Relaxed surfaces of Sr2VO4I (Pbcm)

Miller indices refer to the conventional cell with roughly a = 6.7 Å, b = 7.6 Å, c = 12.1 Å. A slab's termination, or an adsorbate's site, needn't be the most stable one. Unless it was free, the lattice is the bulk crystal's, which may come from another functional.

A (100) slab (8 I, 32 O, 16 Sr and 8 V atoms), relaxed in r2SCAN:
64
Lattice="7.5684 0 0 0 11.795 0 0 0 29.7913" pbc="T T F"
I 1.856 2.949 7.928
I 1.928 8.846 7.928
Sr 1.892 0 9.251
Sr 1.892 5.898 9.251
O 7.038 0.414 9.755
O 7.038 5.484 9.755
O 4.315 6.311 9.755
O 4.315 11.381 9.755
V 5.676 0 10.674
V 5.676 5.898 10.674
Sr 7.324 2.949 10.815
Sr 4.029 8.846 10.815
O 1.707 1.36 11.4
O 1.707 4.537 11.4
O 2.078 7.258 11.4
O 2.078 10.435 11.4
O 5.431 1.38 11.714
O 5.431 4.517 11.714
O 5.922 7.278 11.714
O 5.922 10.415 11.714
Sr 3.505 2.949 12.294
Sr 0.279 8.846 12.294
V 1.892 0 12.453
V 1.892 5.898 12.453
O 3.201 0.389 13.465
O 3.201 5.509 13.465
O 0.583 6.286 13.465
O 0.583 11.406 13.465
Sr 5.676 0 14.011
Sr 5.676 5.898 14.011
I 0.485 2.949 14.274
I 3.299 8.846 14.274
I 4.269 2.949 15.517
I 7.084 8.846 15.517
Sr 1.892 0 15.78
Sr 1.892 5.898 15.78
O 6.985 0.389 16.327
O 6.985 5.509 16.327
O 4.367 6.286 16.327
O 4.367 11.406 16.327
V 5.676 0 17.339
V 5.676 5.898 17.339
Sr 7.289 2.949 17.497
Sr 4.063 8.846 17.497
O 1.646 1.38 18.078
O 1.646 4.517 18.078
O 2.138 7.278 18.078
O 2.138 10.415 18.078
O 5.491 1.36 18.391
O 5.491 4.537 18.391
O 5.862 7.258 18.391
O 5.862 10.435 18.391
Sr 3.539 2.949 18.977
Sr 0.245 8.846 18.977
V 1.892 0 19.117
V 1.892 5.898 19.117
O 3.254 0.414 20.036
O 3.254 5.484 20.036
O 0.531 6.311 20.036
O 0.531 11.381 20.036
Sr 5.676 0 20.541
Sr 5.676 5.898 20.541
I 5.64 2.949 21.863
I 5.713 8.846 21.863

A (010) slab (8 I, 32 O, 16 Sr and 8 V atoms), relaxed in r2SCAN:
64
Lattice="6.6073 0 0 0 11.795 0 0 0 31.6438" pbc="T T F"
I 4.399 2.949 7.764
Sr 1.012 2.949 8.758
O 1.855 0.526 8.957
O 1.855 5.372 8.957
O 6.303 7.095 9.937
O 6.303 10.598 9.937
V 0.801 0.072 10.213
Sr 4.125 0.149 10.219
Sr 4.125 5.749 10.219
V 0.801 5.825 10.213
O 6.403 1.458 10.469
O 6.403 4.44 10.469
O 1.832 6.313 11.49
O 1.832 11.38 11.49
Sr 0.5 8.846 11.608
I 2.732 2.949 11.692
I 3.825 8.846 12.171
Sr 5.954 2.949 12.411
O 4.759 0.403 12.657
O 4.759 5.494 12.657
O 0.196 7.289 13.691
O 0.196 10.403 13.691
V 5.797 5.914 13.939
Sr 2.479 5.964 13.93
Sr 2.479 11.729 13.93
V 5.797 11.779 13.939
O 0.256 1.326 14.169
O 0.256 4.572 14.169
O 4.771 6.324 15.234
O 4.771 11.368 15.234
I 3.954 2.949 15.475
Sr 5.908 8.846 15.513
Sr 0.699 2.949 16.131
I 2.653 8.846 16.169
O 1.836 0.427 16.41
O 1.836 5.471 16.41
O 6.351 7.223 17.474
O 6.351 10.469 17.474
V 0.81 0.016 17.705
Sr 4.129 0.066 17.713
Sr 4.129 5.831 17.713
V 0.81 5.881 17.705
O 6.411 1.392 17.953
O 6.411 4.506 17.953
O 1.849 6.301 18.987
O 1.849 11.392 18.987
Sr 0.653 8.846 19.233
I 2.782 2.949 19.473
Sr 6.107 2.949 20.035
I 3.875 8.846 19.952
O 4.775 0.415 20.153
O 4.775 5.482 20.153
O 0.204 7.355 21.175
O 0.204 10.337 21.175
Sr 2.483 6.046 21.424
V 5.807 5.97 21.431
Sr 2.483 11.646 21.424
V 5.807 11.723 21.431
O 0.305 1.197 21.706
O 0.305 4.7 21.706
O 4.752 6.423 22.687
O 4.752 11.269 22.687
Sr 5.595 8.846 22.886
I 2.208 8.846 23.88

A (011) slab (8 I, 32 O, 16 Sr and 8 V atoms), relaxed in r2SCAN with the first 26 atoms held:
64
Lattice="6.6073 0 0 0 14.0144 0 0 0 27.5616" pbc="T T F"
O 0.27 8.404 11.615
I 3.892 10.357 11.722
Sr 0.66 3.495 11.949
V 0.776 0.146 12.188
Sr 4.097 0.146 12.188
Sr 2.511 7.153 12.188
V 5.831 7.153 12.188
Sr 0.66 10.81 12.428
I 3.892 3.948 12.654
O 0.27 5.901 12.762
O 1.801 1.168 13.085
O 6.337 13.117 13.087
O 4.806 7.541 13.492
O 1.801 8.808 14.07
O 4.806 1.166 14.477
O 0.27 3.232 14.475
O 6.337 10.448 14.8
I 2.715 12.401 14.907
Sr 5.947 5.539 15.134
Sr 2.511 2.189 15.373
V 5.831 2.189 15.373
V 0.776 9.196 15.373
Sr 4.097 9.196 15.373
Sr 5.947 12.854 15.613
I 2.715 5.992 15.839
O 6.337 7.945 15.947
O 1.875 4.777 7.814
O 4.955 11.069 8.17
O 0.483 13.029 8.19
I 2.632 8.474 8.251
O 6.216 6.312 8.545
Sr 6.272 1.266 8.902
I 3.014 1.752 9.006
V 0.751 5.102 8.986
Sr 4.011 5.17 9.122
Sr 2.668 11.992 9.078
V 5.994 12.038 9.066
Sr 5.933 8.684 9.218
O 6.356 3.714 9.446
O 4.972 13.12 9.941
O 0.404 10.954 9.961
O 1.742 5.447 10.377
O 4.752 6.8 10.911
O 6.358 1.224 11.313
O 1.815 13.191 11.255
O 0.249 1.111 16.248
O 4.793 3.158 16.307
O 1.855 9.549 16.65
O 4.865 10.903 17.184
O 1.635 3.229 17.621
O 6.204 5.395 17.601
O 0.251 12.635 18.115
Sr 0.675 7.665 18.343
Sr 2.596 11.179 18.439
V 0.613 4.312 18.496
Sr 3.94 4.358 18.484
I 3.593 0.582 18.555
V 5.856 11.247 18.575
Sr 0.335 1.069 18.66
O 0.391 10.037 19.016
I 3.975 7.875 19.31
O 6.124 3.32 19.372
O 1.652 5.28 19.392
O 4.733 11.572 19.748

A (001) slab (4 I, 16 O, 8 Sr and 4 V atoms), relaxed in r2SCAN with the first 8 atoms held:
32
Lattice="6.6073 0 0 0 7.5684 0 0 0 27.195" pbc="T T F"
O 6.337 1.699 12.012
O 0.27 5.483 12.012
I 2.715 0.553 13.598
Sr 0.66 3.5 13.598
I 3.892 4.338 13.598
Sr 5.947 7.284 13.598
O 6.337 1.699 15.183
O 0.27 5.483 15.183
I 3.755 0.134 7.23
Sr 0.499 0.142 8.038
O 6.389 2.019 9.312
O 0.325 5.764 9.306
O 1.811 0.549 10.227
O 4.72 4.334 10.376
Sr 4.151 1.889 10.568
V 5.831 5.593 10.612
V 0.807 1.876 10.659
Sr 2.518 5.677 10.727
O 4.841 6.969 10.85
O 1.86 3.186 10.936
O 1.766 3.185 16.346
O 4.747 6.971 16.259
Sr 4.089 1.893 16.468
V 5.801 5.66 16.536
V 0.777 1.809 16.583
Sr 2.456 5.673 16.627
O 1.887 0.55 16.819
O 4.796 4.333 16.968
O 6.282 1.98 17.889
O 0.218 5.804 17.883
Sr 6.108 3.926 19.157
I 2.852 3.918 19.965
